Relaxed structures: Zn4SbP3I4

In Zn4SbP3I4, every I atom was replaced by Cl or Br. Each began in the structure of Zn4SbP3I4, and the atoms and the lattice relaxed within its symmetry.

Zn4SbP3I4 (Cm), relaxed in r2SCAN+D3(BJ) (VASP):
{"group": "Cm", "cell": {"a": 8.438, "b": 7.715, "c": 10.678, "beta": 101.36}, "sites": [["I", "2a", 0.0268, 0, 0.6503], ["I", "2a", 0.0478, 0.5, 0.6499], ["I", "4b", 0.2131, 0.2496, 0.354], ["P", "2a", 0.3897, 0, 0.0585], ["P", "4b", 0.3562, 0.2302, 0.9239], ["Sb", "2a", 0.3939, 0.5, 0.0755], ["Zn", "2a", 0.1475, 0.5, 0.1867], ["Zn", "2a", 0.1955, 0, 0.1862], ["Zn", "4b", 0.08, 0.2498, 0.8185]]}

Zn4SbP3Cl4 (Cm), relaxed in rev-vdW-DF2 (VASP):
{"group": "Cm", "cell": {"a": 8.511, "b": 7.25, "c": 9.391, "beta": 103.13}, "sites": [["Cl", "2a", 0.0111, 0, 0.6302], ["Cl", "2a", 0.0537, 0.5, 0.6302], ["Cl", "4b", 0.2189, 0.2484, 0.3758], ["P", "2a", 0.3932, 0, 0.0707], ["P", "4b", 0.3521, 0.2309, 0.9084], ["Sb", "2a", 0.3973, 0.5, 0.0896], ["Zn", "2a", 0.157, 0.5, 0.2191], ["Zn", "2a", 0.2025, 0, 0.217], ["Zn", "4b", 0.0716, 0.2496, 0.7873]]}

Zn4SbP3Br4 (Cm), relaxed in rev-vdW-DF2 (VASP):
{"group": "Cm", "cell": {"a": 8.489, "b": 7.421, "c": 10.035, "beta": 102.14}, "sites": [["Br", "2a", 0.0159, 0, 0.6389], ["Br", "2a", 0.0527, 0.5, 0.6386], ["Br", "4b", 0.216, 0.2491, 0.3664], ["P", "2a", 0.3913, 0, 0.0651], ["P", "4b", 0.3546, 0.2307, 0.9156], ["Sb", "2a", 0.3953, 0.5, 0.083], ["Zn", "2a", 0.1519, 0.5, 0.2037], ["Zn", "2a", 0.1986, 0, 0.2024], ["Zn", "4b", 0.0765, 0.2497, 0.8021]]}

Zn4SbP3Br4 (Cm), held on the lattice of Zn4SbP3I4, relaxed in r2SCAN+D3(BJ) (VASP):
{"group": "Cm", "cell": {"a": 8.439, "b": 7.714, "c": 10.679, "beta": 101.31}, "sites": [["Br", "2a", 0.0245, 0, 0.6722], ["Br", "2a", 0.0625, 0.5, 0.6721], ["Br", "4b", 0.2075, 0.25, 0.3329], ["P", "2a", 0.3898, 0, 0.0596], ["P", "4b", 0.3559, 0.2286, 0.9236], ["Sb", "2a", 0.3936, 0.5, 0.0736], ["Zn", "2a", 0.1494, 0.5, 0.1872], ["Zn", "2a", 0.1942, 0, 0.1876], ["Zn", "4b", 0.0795, 0.2499, 0.8173]]}

Zn4SbP3Br4 (Cm), held on the lattice of Zn4SbP3I4, relaxed in rev-vdW-DF2 (VASP):
{"group": "Cm", "cell": {"a": 8.497, "b": 7.799, "c": 10.681, "beta": 101.57}, "sites": [["Br", "2a", 0.0223, 0, 0.6681], ["Br", "2a", 0.0604, 0.5, 0.6681], ["Br", "4b", 0.2102, 0.2501, 0.3371], ["P", "2a", 0.3899, 0, 0.0599], ["P", "4b", 0.3555, 0.2288, 0.9231], ["Sb", "2a", 0.3938, 0.5, 0.0744], ["Zn", "2a", 0.1503, 0.5, 0.1896], ["Zn", "2a", 0.1953, 0, 0.19], ["Zn", "4b", 0.0782, 0.2499, 0.8148]]}
